Relaxed structures: I4/mmm ZrAl3(001) on Pm-3m BaSnO3(100)

5 cells of ZrAl3(001) on 5 of BaSnO3(100), with [210] along [012]; the film is strained by +3.2% and +3.2% in the plane and −1.8% along its normal. The learned potential PET-MAD placed the film on the substrate, for up to three pairs of terminations. DFT then relaxed up to 6 Å on each side of the interface, with the rest of the substrate held and the rest of the film rigid, and the same atoms of each slab alone.

The interface (60 Al, 25 Ba, 75 O, 25 Sn and 20 Zr atoms), relaxed in r2SCAN+rVV10:
205
Lattice="4.1233 8.2465 0 -8.2465 4.1233 0 0 0 50.4" pbc="T T F"
O -2.065 2.06 7.475
O -6.188 6.183 7.475
O -2.065 6.183 7.475
O 2.059 6.183 7.475
O -2.065 10.307 7.475
Ba -8.245 4.122 7.599
Ba -4.122 4.122 7.599
Ba 0.001 4.122 7.599
Ba -4.122 8.245 7.599
Ba 0.001 8.245 7.599
Sn -2.063 2.059 9.514
O 0 2.06 9.535
O -6.184 4.122 9.535
O -2.061 4.122 9.535
Sn -6.186 6.183 9.514
O -4.123 6.183 9.535
Sn -2.063 6.183 9.514
O 0 6.183 9.535
Sn 2.061 6.183 9.514
O -6.184 8.245 9.535
O -2.061 8.245 9.535
O 2.062 8.245 9.535
O -4.123 10.307 9.535
Sn -2.063 10.306 9.514
O 0 10.307 9.535
O -2.063 2.062 11.584
Ba -4.126 4.12 11.613
Ba -0.003 4.12 11.613
O -6.186 6.185 11.584
O -2.063 6.185 11.584
O 2.061 6.185 11.584
Ba -4.126 8.244 11.613
Ba -0.002 8.244 11.613
Ba 4.121 8.244 11.613
O -2.063 10.309 11.584
O -4.123 2.062 13.648
Sn -2.062 2.062 13.648
O 0 2.062 13.648
O -6.185 4.123 13.648
O -2.062 4.123 13.648
O 2.062 4.123 13.648
Sn -6.185 6.185 13.648
O -4.123 6.185 13.648
Sn -2.062 6.185 13.648
O 0 6.185 13.648
Sn 2.062 6.185 13.648
O -2.062 8.247 13.648
O 2.062 8.246 13.648
O -4.123 10.308 13.648
Sn -2.062 10.308 13.648
Ba 0 0 15.709
O -2.062 2.062 15.709
Ba -4.123 4.123 15.709
Ba 0 4.123 15.709
O -6.185 6.185 15.709
O -2.062 6.185 15.709
O 2.062 6.185 15.709
Ba -4.123 8.246 15.709
Ba 0 8.246 15.709
O -2.062 10.308 15.709
O -4.123 2.062 17.771
Sn -2.062 2.062 17.771
O 0 2.062 17.771
O -6.185 4.123 17.771
O -2.062 4.123 17.771
O 2.062 4.123 17.771
Sn -6.185 6.185 17.771
O -4.123 6.185 17.771
Sn -2.062 6.185 17.771
O 0 6.185 17.771
Sn 2.062 6.185 17.771
O -2.062 8.247 17.771
O 2.062 8.246 17.771
O -4.123 10.308 17.771
Sn -2.062 10.308 17.771
Ba 0 0 19.832
O -2.062 2.062 19.832
Ba -4.123 4.123 19.832
Ba 0 4.123 19.832
O -6.185 6.185 19.832
O -2.062 6.185 19.832
O 2.062 6.185 19.832
Ba -4.123 8.246 19.832
Ba 0 8.246 19.832
O -2.062 10.308 19.832
O -4.123 2.062 21.817
O 2.062 4.124 21.817
Sn -2.077 2.09 21.91
O 0.005 2.086 21.925
O -6.16 4.119 21.925
O -2.024 4.148 21.865
O -4.099 6.149 21.865
Sn -6.157 6.201 21.91
Sn -2.061 6.185 21.877
O -0.023 6.222 21.864
Sn 2.035 6.169 21.91
O -2.098 8.223 21.865
O 2.039 8.252 21.925
O -4.127 10.285 21.925
Sn -2.045 10.281 21.91
Ba -8.245 4.124 23.769
Ba -4.141 4.127 23.914
Ba -0.001 4.105 23.913
Ba 0.02 8.245 23.913
Ba -4.12 8.266 23.914
O -2.281 2.314 23.991
O 1.811 5.966 23.991
O -5.932 6.406 23.99
O -1.84 10.057 23.991
O -2.06 6.186 24.077
O 0.018 2.058 25.381
O -6.189 4.108 25.381
O 2.068 8.264 25.381
O -4.138 10.314 25.382
Sn -1.904 1.904 26.014
Sn -6.342 6.03 26.013
Sn 2.222 6.342 26.014
Sn -2.216 10.467 26.013
Sn -2.059 6.187 26.089
O -4.12 2.063 26.453
O -1.243 4.381 26.526
O -3.865 5.372 26.526
O -0.252 7.001 26.526
O -2.873 7.993 26.526
O -6.183 8.249 26.453
Al -4.12 2.064 28.253
Al -0.866 4.359 28.267
Al -3.886 4.997 28.267
Al -0.228 7.378 28.267
Al -3.248 8.016 28.267
Al -6.18 8.249 28.253
Al -1.177 1.518 28.525
Al -6.726 5.308 28.526
Al 2.613 7.067 28.526
Al -2.937 10.857 28.526
Al -2.477 3.288 30.298
Al 0.844 5.768 30.298
Zr -2.057 6.187 30.28
Al -4.957 6.608 30.298
Al -1.637 9.088 30.298
Zr 0.402 2.924 30.423
Zr -5.32 3.728 30.423
Zr 1.207 8.648 30.424
Zr -4.516 9.451 30.424
Al -8.242 4.126 30.533
Al -1.248 1.667 32.445
Al -4.118 2.065 32.426
Al -0.832 4.556 32.396
Al -3.688 4.963 32.396
Al -6.577 5.38 32.444
Al 2.464 6.996 32.445
Al -0.425 7.412 32.395
Al -3.281 7.82 32.396
Al -6.18 8.25 32.426
Al -2.865 10.709 32.445
Zr 0.418 2.889 34.398
Zr -5.355 3.714 34.398
Zr -2.056 6.188 34.398
Zr 1.242 8.662 34.398
Zr -4.53 9.487 34.398
Al -2.468 3.302 34.538
Al -8.241 4.127 34.538
Al 0.83 5.776 34.538
Al -4.942 6.601 34.538
Al -1.644 9.075 34.538
Al -1.23 1.652 36.625
Al -4.116 2.069 36.628
Al -0.818 4.543 36.628
Al -3.704 4.951 36.625
Al -6.59 5.367 36.628
Al 2.481 7.017 36.628
Al -0.405 7.425 36.625
Al -3.291 7.841 36.628
Al -6.178 8.249 36.625
Al -2.879 10.723 36.625
Al 0.42 2.891 38.662
Al -5.353 3.716 38.662
Al -2.054 6.19 38.662
Al 1.244 8.664 38.662
Al -4.529 9.488 38.662
Zr -2.466 3.302 38.849
Zr -8.239 4.127 38.849
Zr 0.833 5.776 38.849
Zr -4.94 6.601 38.849
Zr -1.641 9.075 38.849
Al -1.232 1.658 40.835
Al -4.119 2.069 40.835
Al 2.067 4.132 40.835
Al -0.82 4.543 40.835
Al -3.705 4.957 40.835
Al -6.593 5.368 40.835
Al 2.478 7.017 40.835
Al -0.407 7.431 40.835
Al -3.294 7.842 40.835
Al -2.881 10.729 40.835
Zr 0.002 0.005 42.757
Zr -2.472 3.304 42.757
Zr 0.827 5.778 42.757
Zr -4.946 6.603 42.757
Zr -1.647 9.076 42.757
Al 0.413 2.896 42.943
Al -5.36 3.72 42.943
Al -2.061 6.194 42.943
Al 1.238 8.668 42.943
Al -4.535 9.493 42.943

The strained slab of I4/mmm ZrAl3(001) alone (60 Al and 20 Zr atoms), relaxed in r2SCAN+rVV10:
80
Lattice="4.1233 8.2465 0 -8.2465 4.1233 0 0 0 28" pbc="T T F"
Al -1.224 1.653 6.655
Al -4.11 2.066 6.655
Al -0.812 4.539 6.655
Al -3.698 4.952 6.655
Al -6.584 5.364 6.655
Al 2.487 7.014 6.654
Al -0.399 7.426 6.655
Al -3.286 7.838 6.655
Al -6.171 8.251 6.655
Al -2.873 10.725 6.655
Al -2.46 3.303 8.719
Al -8.233 4.127 8.719
Al 0.838 5.777 8.719
Al -4.934 6.601 8.719
Al -1.636 9.075 8.719
Zr 0.426 2.89 8.78
Zr -5.347 3.715 8.78
Zr -2.048 6.189 8.78
Zr 1.251 8.663 8.78
Zr -4.522 9.488 8.78
Al -1.223 1.653 10.802
Al -4.109 2.066 10.802
Al -0.81 4.54 10.802
Al -3.697 4.952 10.802
Al -6.583 5.364 10.802
Al 2.488 7.014 10.802
Al -0.398 7.426 10.802
Al -3.284 7.838 10.802
Al -6.171 8.251 10.802
Al -2.872 10.725 10.802
Zr 0.427 2.89 12.781
Zr -5.345 3.715 12.781
Zr -2.046 6.189 12.781
Zr 1.252 8.663 12.781
Zr -4.52 9.488 12.781
Al -2.458 3.303 12.921
Al -8.231 4.127 12.921
Al 0.84 5.777 12.921
Al -4.932 6.601 12.921
Al -1.634 9.075 12.921
Al -1.22 1.653 15.008
Al -4.106 2.07 15.011
Al -0.808 4.543 15.011
Al -3.694 4.952 15.008
Al -6.58 5.368 15.011
Al 2.491 7.017 15.011
Al -0.395 7.425 15.008
Al -3.281 7.842 15.011
Al -6.168 8.25 15.008
Al -2.869 10.724 15.008
Al 0.429 2.892 17.046
Al -5.343 3.717 17.046
Al -2.045 6.191 17.046
Al 1.254 8.665 17.046
Al -4.519 9.489 17.046
Zr -2.456 3.303 17.233
Zr -8.229 4.128 17.233
Zr 0.842 5.777 17.233
Zr -4.93 6.602 17.233
Zr -1.632 9.076 17.233
Al -1.222 1.659 19.218
Al -4.109 2.07 19.219
Al -0.81 4.544 19.219
Al -3.696 4.958 19.218
Al -6.583 5.369 19.219
Al 2.488 7.018 19.219
Al -0.397 7.432 19.218
Al -3.284 7.843 19.219
Al -6.17 8.256 19.218
Al -2.871 10.73 19.218
Zr -2.462 3.305 21.14
Zr -8.235 4.129 21.14
Zr 0.837 5.779 21.14
Zr -4.936 6.603 21.14
Zr -1.637 9.077 21.14
Al 0.423 2.897 21.327
Al -5.35 3.721 21.327
Al -2.051 6.195 21.327
Al 1.247 8.669 21.327
Al -4.525 9.494 21.327

The interface (60 Al, 25 Ba, 75 O, 25 Sn and 20 Zr atoms), relaxed in r2SCAN+rVV10:
205
Lattice="4.1233 8.2465 0 -8.2465 4.1233 0 0 0 50.4" pbc="T T F"
O -2.065 2.06 7.462
O -6.188 6.183 7.462
O -2.065 6.183 7.462
O 2.059 6.183 7.462
O -2.065 10.307 7.462
Ba -8.245 4.122 7.586
Ba -4.122 4.122 7.586
Ba 0.001 4.122 7.586
Ba -4.122 8.245 7.586
Ba 0.001 8.245 7.586
Sn -2.063 2.059 9.501
O 0 2.06 9.522
O -6.184 4.122 9.523
O -2.061 4.122 9.523
Sn -6.186 6.183 9.501
O -4.123 6.183 9.522
Sn -2.063 6.183 9.501
O 0 6.183 9.522
Sn 2.061 6.183 9.501
O -6.184 8.245 9.523
O -2.061 8.245 9.523
O 2.062 8.245 9.523
O -4.123 10.307 9.522
Sn -2.063 10.306 9.501
O 0 10.307 9.522
O -2.063 2.062 11.572
Ba -4.126 4.12 11.601
Ba -0.003 4.12 11.601
O -6.186 6.185 11.572
O -2.063 6.185 11.572
O 2.061 6.185 11.572
Ba -4.126 8.244 11.601
Ba -0.002 8.244 11.601
Ba 4.121 8.244 11.601
O -2.063 10.309 11.572
O -4.123 2.062 13.635
Sn -2.062 2.062 13.635
O 0 2.062 13.635
O -6.185 4.123 13.635
O -2.062 4.123 13.635
O 2.062 4.123 13.635
Sn -6.185 6.185 13.635
O -4.123 6.185 13.635
Sn -2.062 6.185 13.635
O 0 6.185 13.635
Sn 2.062 6.185 13.635
O -2.062 8.247 13.635
O 2.062 8.246 13.635
O -4.123 10.308 13.635
Sn -2.062 10.308 13.635
Ba 0 0 15.697
O -2.062 2.062 15.697
Ba -4.123 4.123 15.697
Ba 0 4.123 15.697
O -6.185 6.185 15.697
O -2.062 6.185 15.697
O 2.062 6.185 15.697
Ba -4.123 8.246 15.697
Ba 0 8.246 15.697
O -2.062 10.308 15.697
O -4.123 2.062 17.759
Sn -2.062 2.062 17.759
O 0 2.062 17.759
O -6.185 4.123 17.759
O -2.062 4.123 17.759
O 2.062 4.123 17.759
Sn -6.185 6.185 17.759
O -4.123 6.185 17.759
Sn -2.062 6.185 17.759
O 0 6.185 17.759
Sn 2.062 6.185 17.759
O -2.062 8.247 17.759
O 2.062 8.246 17.759
O -4.123 10.308 17.759
Sn -2.062 10.308 17.759
Ba 0 0 19.82
O -2.062 2.062 19.82
Ba -4.123 4.123 19.82
Ba 0 4.123 19.82
O -6.185 6.185 19.82
O -2.062 6.185 19.82
O 2.062 6.185 19.82
Ba -4.123 8.246 19.82
Ba 0 8.246 19.82
O -2.062 10.308 19.82
O -4.118 2.083 21.84
O -2.077 8.237 21.832
O 2.075 8.24 21.825
Sn -2.066 2.064 21.901
O -0.004 2.122 21.898
O -6.243 4.123 21.884
O -4.115 6.134 21.919
O 0.003 6.138 21.851
Sn -6.188 6.193 21.878
Sn -2.048 6.174 21.892
Sn 2.068 6.196 21.894
O -6.129 8.26 21.92
Sn -2.074 10.294 21.881
O -2.066 4.123 21.994
O -4.13 10.306 21.978
Ba 0.008 8.251 23.753
Ba 0.125 4.069 23.922
Ba -8.194 4.225 23.909
Ba -4.298 4.159 23.876
Ba -4.15 8.135 23.922
O -1.825 10.258 23.945
O -2.047 1.725 24.001
O -6.195 6.207 24.006
O 1.786 6.27 24.041
O -1.978 6.505 24.031
O -2.125 4.086 25.114
O -4.071 10.292 25.224
Sn -2.206 2.264 25.998
Sn -2.039 5.904 25.973
Sn 2.328 6.211 26.024
O -0.072 9.646 25.972
Sn -2.191 10.319 25.988
O -6.3 4.146 26.081
O -0.083 2.274 26.247
O -4.084 6.098 26.214
Sn -6.189 6.202 26.248
O -6.038 8.275 26.184
O 0.109 6.481 26.666
O 2.068 8.393 26.8
O -2.039 8.121 26.869
Zr -0.004 8.367 27.602
Al -0.414 5.464 28.27
Al 2.962 7.782 28.321
Zr -0.594 2.593 28.37
Zr -3.416 5.871 28.411
Al -2.837 8.845 28.372
Al -3.522 3.04 28.492
Zr -6.447 3.502 28.462
Zr -5.707 8.946 28.48
Al -6.135 6.24 28.981
Al -2.431 1.276 30.284
Al 1.279 6.738 30.259
Al -1.501 7.112 30.262
Al -1.112 9.905 30.297
Al 0.337 0.818 30.423
Al -1.977 4.216 30.38
Al -4.057 10.396 30.371
Al 0.813 3.901 30.461
Al -4.797 4.512 30.503
Al -4.333 7.552 30.472
Zr -0.76 2.55 32.387
Zr -6.536 3.351 32.375
Zr -3.19 5.849 32.385
Zr 0.078 8.322 32.381
Zr -5.69 9.165 32.363
Al -3.626 2.937 32.539
Al -6.107 6.259 32.536
Al 2.938 7.906 32.535
Al -0.334 5.461 32.558
Al -2.779 8.741 32.551
Al -2.398 1.309 34.617
Al 0.901 3.783 34.617
Al -1.986 4.199 34.62
Al -4.872 4.607 34.617
Al -7.758 5.024 34.62
Al 1.313 6.673 34.62
Al -1.573 7.081 34.617
Al -4.46 7.498 34.62
Al -1.161 9.972 34.62
Al -4.047 10.38 34.617
Al -0.751 2.549 36.703
Al -6.523 3.373 36.703
Al -3.224 5.847 36.703
Al 0.074 8.321 36.703
Al -5.698 9.146 36.703
Zr -3.637 2.96 36.848
Zr -0.338 5.434 36.848
Zr -6.111 6.259 36.848
Zr 2.96 7.908 36.848
Zr -2.812 8.733 36.848
Al -2.404 1.311 38.822
Al 0.894 3.785 38.822
Al -1.991 4.199 38.823
Al -4.878 4.609 38.822
Al -7.763 5.024 38.823
Al 1.308 6.673 38.823
Al -1.58 7.083 38.822
Al -4.465 7.498 38.823
Al -1.166 9.972 38.823
Al -4.054 10.382 38.822
Zr -3.64 2.962 40.821
Zr -0.341 5.436 40.821
Zr -6.114 6.26 40.821
Zr 2.958 7.91 40.821
Zr -2.815 8.734 40.821
Al -0.756 2.55 40.925
Al -6.529 3.374 40.925
Al -3.23 5.848 40.925
Al 0.069 8.322 40.925
Al -5.704 9.147 40.925
Al -2.403 1.317 42.953
Al 0.895 3.791 42.953
Al -1.99 4.198 42.952
Al -4.877 4.615 42.953
Al -7.762 5.023 42.952
Al 1.309 6.672 42.952
Al -1.578 7.089 42.953
Al -4.464 7.497 42.952
Al -1.165 9.971 42.952
Al -4.052 10.388 42.953

The strained slab of I4/mmm ZrAl3(001) alone (60 Al and 20 Zr atoms), relaxed in r2SCAN+rVV10:
80
Lattice="4.1233 8.2465 0 -8.2465 4.1233 0 0 0 28" pbc="T T F"
Al -3.625 2.951 6.647
Al -0.326 5.425 6.646
Al -6.099 6.25 6.646
Al 2.973 7.899 6.646
Al -2.8 8.724 6.646
Zr -0.738 2.539 6.833
Zr -6.511 3.364 6.833
Zr -3.212 5.837 6.833
Zr 0.087 8.311 6.833
Zr -5.686 9.136 6.833
Al -2.387 1.302 8.75
Al 0.911 3.776 8.75
Al -1.976 4.187 8.75
Al -4.861 4.6 8.75
Al -7.748 5.012 8.75
Al 1.323 6.661 8.75
Al -1.563 7.074 8.75
Al -4.45 7.486 8.75
Al -1.151 9.96 8.75
Al -4.037 10.373 8.75
Zr -0.738 2.538 10.746
Zr -6.511 3.363 10.746
Zr -3.212 5.837 10.746
Zr 0.086 8.311 10.746
Zr -5.686 9.136 10.746
Al -3.624 2.95 10.898
Al -0.325 5.424 10.898
Al -6.098 6.249 10.899
Al 2.973 7.898 10.898
Al -2.799 8.723 10.898
Al -2.386 1.298 12.99
Al 0.913 3.772 12.99
Al -1.974 4.189 12.993
Al -4.86 4.597 12.99
Al -7.746 5.013 12.993
Al 1.325 6.663 12.993
Al -1.561 7.071 12.99
Al -4.448 7.487 12.993
Al -1.149 9.961 12.993
Al -4.035 10.37 12.99
Al -0.739 2.538 15.076
Al -6.511 3.363 15.076
Al -3.213 5.837 15.076
Al 0.086 8.311 15.076
Al -5.687 9.135 15.076
Zr -3.625 2.95 15.221
Zr -0.327 5.424 15.221
Zr -6.099 6.248 15.221
Zr 2.972 7.898 15.221
Zr -2.801 8.723 15.221
Al -2.393 1.3 17.195
Al 0.906 3.774 17.195
Al -1.979 4.189 17.195
Al -4.867 4.599 17.195
Al -7.752 5.013 17.195
Al 1.32 6.663 17.195
Al -1.568 7.073 17.195
Al -4.453 7.487 17.195
Al -1.154 9.961 17.195
Al -4.042 10.371 17.195
Zr -3.628 2.951 19.194
Zr -0.329 5.425 19.194
Zr -6.102 6.25 19.194
Zr 2.969 7.899 19.194
Zr -2.803 8.724 19.194
Al -0.744 2.539 19.298
Al -6.517 3.364 19.298
Al -3.218 5.838 19.298
Al 0.081 8.312 19.298
Al -5.692 9.136 19.298
Al -2.391 1.306 21.326
Al 0.907 3.78 21.326
Al -1.978 4.188 21.325
Al -4.865 4.605 21.326
Al -7.75 5.012 21.325
Al 1.321 6.662 21.325
Al -1.567 7.079 21.326
Al -4.452 7.486 21.325
Al -1.153 9.96 21.325
Al -4.041 10.378 21.326
